Relaxed structures: amorphous Ni59Ta41

A learned potential made each cell by melting and quenching, and DFT then relaxed it at 0 K.

A cell of the glass, with its volume free (Ni58Ta40), relaxed in r2SCAN:
98
Lattice="11.0069 0 0 0 11.0069 0 0 0 11.0069" pbc="T T T"
Ni 0.647 3.68 0.089
Ni 7.225 0.883 0.227
Ni 6.801 5.066 0.162
Ni 0.31 10.604 0.308
Ta 9.793 1.78 0.368
Ni 5.784 2.824 0.585
Ta 10.281 8.343 0.681
Ni 4.364 4.852 0.772
Ni 0.364 6.009 0.79
Ni 4.662 8.967 1.032
Ta 4.6 0.577 1.201
Ta 7.184 9.364 1.301
Ni 9.149 10.657 1.442
Ta 1.572 1.575 1.536
Ni 8.263 3.514 1.514
Ta 5.62 6.766 1.487
Ta 2.59 6.844 1.641
Ni 2.169 4.389 1.682
Ta 2.361 9.642 1.729
Ta 8.401 6.242 2.136
Ta 10.681 4.067 2.394
Ta 6.944 1.581 2.648
Ta 4.109 2.966 2.562
Ni 6.257 4.371 2.554
Ni 0.353 7.527 2.774
Ni 9.571 1.62 2.875
Ni 9.166 8.647 3.083
Ta 0.035 10.379 3.138
Ni 4.005 5.369 3.213
Ni 4.211 7.841 3.408
Ni 6.671 8.332 3.425
Ta 5.052 10.202 3.626
Ni 7.772 10.538 3.591
Ta 2.56 0.592 3.821
Ni 1.858 3.407 3.817
Ni 8.476 4.223 3.804
Ni 2.003 8.903 4.005
Ni 9.497 6.503 4.246
Ta 6.316 6.142 4.394
Ta 1.787 6.114 4.538
Ni 4.722 1.58 4.614
Ta 0.146 1.95 4.797
Ni 10.715 4.56 4.796
Ta 6.451 3.326 5.032
Ni 9.587 10.643 5.03
Ni 8.54 1.996 5.05
Ta 10.935 8.126 5.317
Ta 3.714 4.108 5.403
Ni 4.139 6.579 5.513
Ta 8.073 8.497 5.464
Ni 5.522 8.799 5.725
Ta 6.754 0.355 5.839
Ni 2.59 1.89 5.95
Ni 3.85 10.744 5.964
Ni 2.772 8.353 6.096
Ta 1.262 10.506 6.11
Ta 8.46 5.339 6.171
Ni 1.44 3.954 6.275
Ni 10.026 3.243 6.651
Ni 0.076 5.925 6.797
Ni 6.914 7.182 7.132
Ni 9.796 9.43 7.144
Ta 9.355 0.759 7.168
Ta 4.902 2.11 7.185
Ta 5.584 5.099 7.188
Ni 0.684 1.645 7.418
Ta 7.602 3.004 7.621
Ta 2.506 6.307 7.666
Ni 4.605 7.651 7.685
Ni 0.71 8.12 7.709
Ni 7.379 9.49 7.707
Ta 5.002 10.204 8.038
Ni 3.313 3.929 8.124
Ni 2.878 1.058 8.224
Ni 2.68 9.361 8.207
Ni 9.562 4.785 8.335
Ta 9.253 7.383 8.373
Ni 7.095 0.757 8.638
Ta 0.832 3.904 8.639
Ni 7.34 5.462 8.928
Ta 0.371 10.435 8.874
Ni 9.844 2.32 8.998
Ni 5.588 3.586 9.276
Ni 0.288 6.292 9.365
Ni 4.716 5.784 9.51
Ta 6.413 7.813 9.6
Ni 5.017 1.291 9.722
Ta 8.618 10.083 9.849
Ni 1.05 1.624 9.954
Ni 7.769 2.944 10.114
Ta 3.619 7.908 10.102
Ni 1.292 8.433 10.222
Ni 2.41 5.423 10.309
Ni 5.859 10.152 10.295
Ta 2.856 10.822 10.289
Ta 3.271 2.919 10.51
Ta 9.377 4.829 10.703
Ni 8.286 7.186 10.861

A cell of the glass, with its volume free (Ni60Ta42), relaxed in r2SCAN:
102
Lattice="11.1452 0 0 0 11.1452 0 0 0 11.1452" pbc="T T T"
Ta 11.104 4.29 0.149
Ni 10.124 7.4 0.141
Ta 8.253 3.156 0.249
Ni 5.691 10.645 0.242
Ta 5.756 4.735 0.499
Ni 8.041 5.841 0.586
Ta 10.186 10.13 0.618
Ta 2.918 3.772 0.86
Ni 1.527 6.144 0.945
Ni 1.801 10.389 1.113
Ta 3.697 0.706 1.198
Ta 0.841 1.661 1.191
Ta 5.723 7.658 1.153
Ni 2.843 8.127 1.72
Ni 3.861 5.989 1.812
Ta 6.497 1.397 2.018
Ni 4.861 3.102 2.141
Ni 10.61 5.945 2.237
Ta 8.657 7.633 2.228
Ta 0.415 8.385 2.196
Ni 9.824 3.591 2.316
Ni 4.82 9.695 2.284
Ta 7.387 10.052 2.332
Ta 9.297 1.11 2.382
Ni 7.314 3.752 2.522
Ni 1.089 4.097 2.605
Ni 0.575 11.14 3.119
Ni 9.76 9.756 3.29
Ta 5.785 5.584 3.378
Ta 2.493 2.031 3.539
Ni 8.511 5.478 3.484
Ni 3.445 4.392 3.603
Ta 1.907 6.435 3.59
Ni 6.557 7.94 3.572
Ta 2.714 9.853 3.636
Ni 4.646 0.578 3.705
Ni 4.153 7.63 3.74
Ni 11.106 2.33 3.967
Ni 10.202 7.379 4.24
Ni 7.194 0.692 4.481
Ta 5.418 2.795 4.576
Ta 8.558 2.882 4.627
Ta 10.637 4.905 4.706
Ni 8.043 9.417 4.908
Ta 5.461 9.661 4.96
Ta 0.629 9.002 5.147
Ni 1.719 3.981 5.196
Ta 9.957 0.227 5.262
Ni 1.253 0.681 5.379
Ni 6.853 4.635 5.388
Ta 8.019 6.926 5.463
Ni 5.52 7.025 5.634
Ni 3.316 2.243 5.886
Ni 1.357 6.308 5.973
Ni 3.193 10.725 5.952
Ta 4.028 5.03 6.058
Ni 5.239 0.806 6.22
Ta 3.159 8.029 6.213
Ta 0.068 2.574 6.57
Ni 10.235 6.667 6.612
Ni 8.782 1.94 6.889
Ta 9.655 9.07 6.912
Ta 7.429 11.008 6.911
Ta 8.847 4.549 7.112
Ni 6.936 8.476 7.102
Ta 6.352 2.915 7.338
Ni 4.819 9.698 7.389
Ni 6.652 5.78 7.499
Ni 2.472 3.696 7.627
Ta 1.223 10.156 7.622
Ni 1.972 1.257 7.761
Ni 0.814 7.786 7.849
Ta 0.341 4.977 8.033
Ni 4.84 7.114 7.995
Ni 2.633 6.164 8.083
Ni 4.198 2.018 8.176
Ta 10.067 0.514 8.51
Ni 3.106 8.58 8.737
Ni 5.935 0.234 8.878
Ni 9.64 3.132 8.926
Ta 8.542 7.208 8.854
Ni 8.134 9.804 8.937
Ta 4.65 4.544 8.971
Ni 7.809 1.793 9.054
Ni 0.701 2.607 9.305
Ni 7.276 4.258 9.352
Ni 10.395 9.057 9.382
Ta 3.493 11.016 9.412
Ta 5.768 8.856 9.521
Ni 2.092 4.599 9.877
Ni 9.473 5.291 9.851
Ni 0.568 6.498 9.859
Ni 6.327 6.483 9.949
Ni 0.942 0.137 10.049
Ni 2.779 2.122 10.181
Ta 5.563 2.191 10.442
Ta 3.55 6.652 10.476
Ta 1.414 8.708 10.513
Ni 10.111 1.594 10.815
Ta 7.907 0.231 10.906
Ni 7.867 8.545 11.076
Ni 3.848 9.241 11.109

A cell of the glass, with its volume free (Ni58Ta40), relaxed in r2SCAN:
98
Lattice="11.0068 0 0 0 11.0068 0 0 0 11.0068" pbc="T T T"
Ni 9.78 10.001 0.314
Ni 6.822 10.575 0.411
Ni 0.026 1.227 0.596
Ta 9.663 3.208 0.6
Ta 7.595 5.07 0.602
Ta 3.009 4.865 0.653
Ta 3.083 8.205 0.655
Ni 10.684 5.859 0.803
Ta 6.44 1.933 0.885
Ni 1.421 10.394 0.929
Ni 3.783 2.499 1.234
Ni 0.402 8.168 1.217
Ta 4.03 10.817 1.277
Ta 8.875 7.669 1.42
Ta 5.948 8.414 1.535
Ni 8.753 0.95 1.555
Ni 1.103 3.599 1.59
Ni 5.448 4.254 1.669
Ni 7.736 3.334 2.422
Ni 4.388 6.423 2.42
Ni 7.93 9.88 2.44
Ta 1.775 1.305 2.492
Ta 1.744 6.436 2.654
Ta 10.35 10.106 2.715
Ta 9.876 4.967 2.905
Ni 1.733 9.349 2.989
Ni 5.776 10.619 2.983
Ta 6.865 5.905 3.175
Ta 10.125 2.109 3.317
Ni 10.698 7.452 3.383
Ta 5.319 2.042 3.477
Ta 3.552 4.176 3.547
Ni 7.613 1.146 3.631
Ta 3.944 8.662 3.61
Ni 8.4 7.968 3.731
Ni 3.457 0.251 3.796
Ni 1.15 3.784 3.888
Ni 6.237 8.578 4.293
Ni 0.401 10.973 4.657
Ta 7.869 3.599 4.813
Ni 9.016 6.019 4.92
Ni 3.186 6.436 4.901
Ni 5.496 6.312 5.107
Ta 8.183 10.193 5.129
Ta 0.604 5.733 5.306
Ta 1.587 8.37 5.335
Ni 5.206 10.535 5.337
Ni 10.047 8.41 5.354
Ni 9.178 1.402 5.487
Ta 1.567 1.993 5.495
Ni 10.34 3.617 5.493
Ni 5.402 3.845 5.452
Ni 4.025 1.851 5.621
Ni 2.649 10.522 5.857
Ni 2.851 4.195 6.059
Ta 6.588 1.421 6.216
Ta 7.503 7.593 6.204
Ni 7.24 5.226 6.613
Ta 4.499 8.349 6.559
Ni 0.253 10.097 6.808
Ni 9.632 5.361 7.036
Ni 10.783 1.575 7.094
Ni 2.219 6.469 7.204
Ta 4.74 5.395 7.422
Ni 9.094 9.238 7.357
Ni 6.608 9.845 7.362
Ta 8.801 3.059 7.571
Ta 10.846 7.517 7.636
Ta 4.253 0.194 7.662
Ni 8.628 0.447 7.694
Ni 6.246 3.318 7.766
Ta 0.859 4.014 7.77
Ni 1.85 0.905 7.939
Ni 3.678 2.707 7.945
Ta 2.27 9.094 8.141
Ni 8.441 7.063 8.395
Ni 6.11 7.495 8.36
Ni 3.729 7.176 8.937
Ta 6.607 1.059 9.032
Ni 2.941 4.766 9.071
Ni 6.908 5.305 9.074
Ta 10.893 10.927 9.16
Ni 10.575 2.436 9.366
Ta 9.648 5.237 9.525
Ta 8.049 9.51 9.523
Ta 5.063 9.321 9.754
Ni 7.716 3.193 9.851
Ta 1.414 6.599 9.885
Ta 5.052 3.599 9.973
Ni 2.692 10.602 10.004
Ni 0.871 8.97 10.139
Ni 8.775 0.993 10.21
Ni 4.492 1.118 10.219
Ta 2.141 2.112 10.197
Ni 9.929 7.734 10.19
Ni 0.82 4.227 10.329
Ni 7.37 7.342 10.497
Ta 5.146 6.357 10.742

A cell of the glass, with its volume free (Ni60Ta42), relaxed in r2SCAN:
102
Lattice="11.1523 0 0 0 11.1523 0 0 0 11.1523" pbc="T T T"
Ni 10.668 6.993 0.025
Ni 8.399 5.746 0.124
Ni 5.991 2.873 0.192
Ta 10.583 9.424 0.235
Ni 1.66 10.659 0.326
Ta 3.581 6.333 0.459
Ni 1.632 8.202 0.806
Ni 5.874 5.342 0.877
Ni 3.489 0.857 1.015
Ni 1.187 5.708 1.133
Ta 10.672 0.87 1.221
Ta 3.619 3.429 1.231
Ta 7.756 10.028 1.31
Ta 8.229 3.425 1.407
Ni 5.074 10.186 1.427
Ni 8.885 7.69 1.482
Ta 0.237 3.539 1.695
Ta 5.878 7.875 1.711
Ni 9.936 5.539 1.981
Ni 8.391 1.048 2.322
Ta 5.87 1.192 2.295
Ni 5.845 3.662 2.529
Ta 11.132 7.852 2.642
Ni 1.115 10.158 2.581
Ta 3.302 8.762 2.706
Ni 9.793 10.089 2.689
Ta 7.523 5.837 2.774
Ta 1.842 1.526 2.892
Ni 2.192 4.126 3.139
Ta 4.389 5.726 3.123
Ni 2.118 6.657 3.062
Ni 3.737 0.068 3.352
Ni 7.879 8.464 3.387
Ni 10.118 2.092 3.452
Ni 5.853 9.799 3.687
Ni 0.307 5.359 3.854
Ni 9.486 6.823 4.223
Ta 9.398 4.24 4.268
Ni 5.732 7.441 4.35
Ta 7.255 2.6 4.388
Ta 4.087 2.949 4.361
Ta 7.92 10.957 4.372
Ta 11.101 0.2 4.713
Ni 6.17 4.787 4.65
Ni 9.912 9.163 4.829
Ni 5.428 0.897 4.923
Ni 1.762 9.609 4.854
Ni 3.282 7.568 4.991
Ni 2.292 5.304 5.186
Ta 0.873 3.134 5.301
Ni 2.594 1.132 5.481
Ta 0.662 7.356 5.459
Ni 7.519 8.796 5.621
Ta 4.065 9.94 5.551
Ni 9.408 1.873 5.802
Ta 7.624 6.369 5.843
Ta 4.417 5.683 6.23
Ni 10.206 5.474 6.314
Ni 6.232 10.4 6.529
Ni 7.186 1.389 6.602
Ni 5.604 3.467 6.603
Ni 8.001 3.991 6.596
Ni 3.138 3.442 6.662
Ni 9.508 7.791 6.663
Ni 5.378 7.963 6.764
Ni 0.305 9.638 6.875
Ni 0.226 1.045 7.048
Ta 9.146 10.542 6.985
Ta 4.46 1.308 7.434
Ta 2.471 8.112 7.384
Ni 2.306 10.787 7.389
Ta 10.241 3.383 7.689
Ta 1.398 5.285 7.656
Ni 6.282 5.801 7.894
Ta 7.477 8.571 8.159
Ni 9.005 1.403 8.423
Ta 4.59 9.746 8.423
Ta 1.734 2.543 8.552
Ta 8.717 5.875 8.648
Ni 6.856 0.05 8.668
Ta 6.698 2.661 8.708
Ni 4.05 6.864 8.75
Ta 10.737 7.948 8.73
Ta 4.219 4.431 8.928
Ta 0.151 0.127 9.329
Ni 1.645 9.291 9.393
Ni 2.919 0.268 9.605
Ni 8.931 10.223 9.595
Ni 1.718 6.77 9.777
Ni 8.707 3.61 9.884
Ni 6.66 4.668 9.996
Ni 3.827 2.386 10.06
Ta 11.027 4.776 10.133
Ta 6.118 7.03 10.108
Ni 10.53 2.318 10.324
Ni 8.591 7.978 10.331
Ni 6.509 9.506 10.433
Ta 5.336 0.556 10.513
Ni 2.258 4.327 10.454
Ta 8.209 1.157 10.819
Ta 3.732 8.987 10.847
Ni 1.62 1.918 11.131

A cell of the glass, with its volume free (Ni58Ta40), relaxed in r2SCAN:
98
Lattice="11.0132 0 0 0 11.0132 0 0 0 11.0132" pbc="T T T"
Ni 9.013 5.234 0.299
Ni 1.126 7.243 0.262
Ta 0.506 4.302 0.41
Ta 2.873 9.391 0.379
Ni 4.977 2.549 0.488
Ta 4.982 5.164 0.779
Ta 10.515 9.32 0.875
Ta 5.251 0.049 0.971
Ta 2.395 1.532 1.05
Ta 7.514 1.848 1.082
Ni 8.455 7.83 1.301
Ni 3.054 3.871 1.434
Ta 5.657 8.328 1.39
Ta 10.494 1.521 1.744
Ni 3.461 7.339 1.727
Ni 7.144 5.776 1.8
Ni 1.895 5.757 2.186
Ni 1.138 10.641 2.16
Ta 10.506 6.462 2.258
Ta 8.19 10.316 2.323
Ni 1.331 8.291 2.369
Ni 6.109 3.554 2.526
Ta 8.886 3.997 2.482
Ni 0.991 3.432 2.629
Ni 3.965 2.117 2.872
Ni 5.025 6.015 3.161
Ta 3.499 10.03 3.181
Ni 9.859 8.617 3.341
Ni 6.121 9.7 3.397
Ta 6.012 1.133 3.614
Ni 8.422 1.659 3.582
Ta 7.385 7.46 3.691
Ni 10.293 0.06 3.838
Ta 1.886 1.175 4.035
Ta 3.241 4.228 4.066
Ni 7.074 5.042 4.094
Ni 0.719 5.132 4.194
Ta 2.5 7.203 4.233
Ni 9.346 5.635 4.402
Ni 4.801 8.121 4.361
Ni 1.071 9.531 4.429
Ta 10.578 2.641 4.548
Ni 8.028 10.35 4.769
Ni 0.078 7.241 5.053
Ni 4.923 10.42 5.254
Ni 4.043 1.722 5.411
Ni 8.482 3.579 5.409
Ni 8.907 7.999 5.523
Ta 5.936 3.476 5.577
Ni 1.59 3.377 5.7
Ta 4.978 6.043 5.755
Ni 2.672 10.551 5.919
Ni 0.396 0.441 5.992
Ni 9.124 1.247 5.996
Ni 2.084 5.852 6.215
Ta 6.512 8.77 6.28
Ta 6.755 0.931 6.428
Ta 10.651 5.091 6.544
Ta 7.723 5.935 6.477
Ni 3.654 3.964 6.724
Ta 3.729 8.416 6.828
Ta 9.422 9.951 6.809
Ta 1.006 8.609 6.854
Ni 10.698 2.507 7.218
Ta 2.317 1.614 7.334
Ni 9.931 7.281 7.604
Ni 4.738 10.836 7.554
Ni 4.875 2.245 7.749
Ta 8.338 3.225 7.912
Ni 1.48 4.033 8.065
Ni 5.715 7.008 8.089
Ni 7.233 10.278 8.227
Ni 0.265 0.026 8.339
Ta 3.411 5.826 8.343
Ni 7.864 8.022 8.444
Ni 2.457 10.127 8.405
Ni 8.973 0.962 8.522
Ta 5.837 4.406 8.558
Ni 0.948 6.429 8.637
Ni 8.283 5.554 8.816
Ni 10.37 4.545 9.093
Ni 2.739 7.973 9.227
Ni 9.539 9.553 9.214
Ta 6.425 1.403 9.487
Ni 0.676 8.87 9.545
Ta 5.192 9.294 9.472
Ta 0.448 2.146 9.63
Ta 3.606 0.729 9.725
Ta 3.222 3.389 9.796
Ta 9.991 7.074 10.112
Ta 7 6.805 10.416
Ni 4.521 7.068 10.367
Ni 9.257 2.944 10.649
Ta 7.645 9.812 10.708
Ni 0.951 10.968 10.654
Ni 9.447 0.494 10.798
Ni 6.983 3.993 10.755
Ni 2.665 5.635 10.781

A cell of the glass, with its volume free (Ni60Ta42), relaxed in r2SCAN:
102
Lattice="11.17 0 0 0 11.17 0 0 0 11.17" pbc="T T T"
Ni 6.96 4.047 0.036
Ni 5.313 5.827 0.004
Ta 4.08 8.077 0.066
Ta 9.625 4.307 0.191
Ni 9.002 8.459 0.237
Ni 2.449 1.111 0.473
Ta 5.555 10.662 0.484
Ta 1.168 3.367 0.664
Ni 2.934 5.512 0.658
Ni 6.571 8.134 0.918
Ni 8.037 10.603 0.948
Ta 0.292 8.487 1.052
Ni 0.626 5.905 1.311
Ni 4.376 1.875 1.372
Ni 2.824 10.075 1.404
Ni 0.474 10.87 1.399
Ni 7.013 5.84 1.673
Ta 9.927 1.62 1.788
Ta 9.312 6.542 1.861
Ta 6.91 1.503 2.084
Ni 8.102 3.682 2.065
Ta 5.272 4.065 2.066
Ni 2.43 7.584 2.089
Ni 4.622 6.504 2.187
Ni 4.614 8.925 2.411
Ta 1.584 1.78 2.72
Ni 6.695 10.033 2.802
Ta 10.711 4.168 2.928
Ta 9.523 9.108 2.912
Ta 2.519 5.007 3.005
Ta 4.346 0.142 3.184
Ni 8.62 0.135 3.294
Ta 6.6 7.534 3.353
Ni 3.764 2.77 3.591
Ta 1.591 9.683 3.574
Ni 10.926 0.059 3.747
Ta 0.483 7.107 3.96
Ni 8.434 2.483 4.153
Ta 7.867 4.963 4.175
Ni 6.078 2.907 4.262
Ni 5.054 5.324 4.352
Ta 3.648 7.515 4.416
Ni 10.78 2.253 4.511
Ni 6.755 0.547 4.583
Ni 9.123 7.019 4.714
Ni 5.406 9.516 4.733
Ni 2.407 1.088 4.765
Ni 1.603 3.327 4.837
Ni 10.873 4.802 5.202
Ta 7.783 9.225 5.276
Ni 3.266 10.19 5.341
Ta 9.29 0.636 5.74
Ni 3.974 3.735 5.749
Ni 6.443 6.93 5.689
Ta 4.7 1.21 5.759
Ta 2.131 5.516 5.802
Ta 10.49 9.184 5.786
Ni 0.974 11.052 5.854
Ta 6.222 4.248 6.454
Ta 1.845 8.483 6.453
Ni 7.157 1.94 6.619
Ta 9.196 3.709 6.584
Ni 2.523 2.229 6.81
Ni 4.557 8.908 6.782
Ni 0.077 2.049 6.854
Ta 10.556 6.571 6.913
Ni 6.388 10.736 6.864
Ta 4.418 6.523 7.216
Ni 0.625 4.265 7.489
Ni 7.747 5.861 7.524
Ni 6.833 8.299 7.592
Ni 2.973 11.025 7.763
Ta 8.641 9.95 7.943
Ni 3.182 4.281 8.037
Ni 1.779 6.507 8.034
Ni 8.971 1.253 8.123
Ta 0.186 11.064 8.081
Ta 4.889 2.234 8.217
Ni 8.994 7.644 8.668
Ni 9.649 5.086 8.797
Ni 3.04 8.448 8.755
Ni 5.639 4.906 8.915
Ta 5.081 9.991 8.902
Ta 7.579 3.276 8.975
Ta 0.127 8.474 8.965
Ta 2.012 2.122 9.141
Ni 6.979 0.482 9.205
Ta 10.467 2.738 9.261
Ni 5.566 7.422 9.34
Ni 3.561 6.122 9.574
Ta 1.123 5.035 9.843
Ni 4.06 0.78 10.01
Ni 7.228 9.231 9.986
Ta 7.662 6.333 10.234
Ta 1.961 10.27 10.239
Ta 9.723 10.702 10.42
Ta 3.987 3.679 10.518
Ni 10.333 6.668 10.549
Ni 1.751 7.4 10.623
Ni 0.295 1.128 10.756
Ni 5.967 1.981 10.758
Ni 8.401 1.749 10.957
